Relaxed surfaces of Ti3InO (Pm-3m)

Miller indices refer to the conventional cell with roughly a = 4.2 Å. A slab's termination, or an adsorbate's site, needn't be the most stable one. Unless it was free, the lattice is the bulk crystal's, which may come from another functional.

A (100) slab (2 In, 2 O and 6 Ti atoms, net moment 0.7 μB), relaxed in RPBE with the first 5 atoms held:
10
Lattice="4.2494 0 0 0 4.2494 0 0 0 21.0741" pbc="T T F"
O 2.125 2.125 5.949
Ti 2.125 0 6.322
Ti 0 2.125 6.322
In 0 0 8.225
Ti 2.125 2.125 8.225
Ti 2.125 0 10.332
Ti 0 2.125 10.332
O 2.125 2.125 10.3
Ti 2.125 2.125 12.355
In 0 0 12.584

A (100) slab (2 In, 2 O and 6 Ti atoms, net moment 0.4 μB), relaxed in RPBE with the first 5 atoms held:
10
Lattice="4.2494 0 0 0 4.2494 0 0 0 21.0741" pbc="T T F"
In 0 0 5.963
Ti 2.125 2.125 6.177
Ti 2.125 0 8.225
Ti 0 2.125 8.225
O 2.125 2.125 8.225
In 0 0 10.27
Ti 2.125 2.125 10.341
Ti 2.125 0 12.199
Ti 0 2.125 12.199
O 2.125 2.125 12.583

A (100) slab with H added as an adsorbate (1 H, 4 In, 4 O and 12 Ti atoms, net moment 1.5 μB), relaxed in RPBE with the first 10 atoms held:
21
Lattice="4.2494 4.2494 0 -4.2494 4.2494 0 0 0 21.0741" pbc="T T F"
In 0 0 5.963
In 0 4.249 5.963
Ti -2.125 2.125 6.177
Ti 2.125 2.125 6.177
O -2.125 2.125 8.225
Ti 0 2.125 8.225
O 2.125 2.125 8.225
Ti -2.125 4.249 8.225
Ti 2.125 4.249 8.225
Ti 0 6.374 8.225
In -0.001 0.001 10.21
Ti -2.126 2.126 10.346
Ti 2.123 2.126 10.346
In -0.001 4.251 10.293
Ti -0.007 2.099 12.215
Ti -2.156 4.256 12.212
Ti 2.15 4.257 12.215
Ti -0.007 6.405 12.212
O -2.133 2.133 12.586
O 2.121 2.128 12.586
H -0.012 0.012 12.981
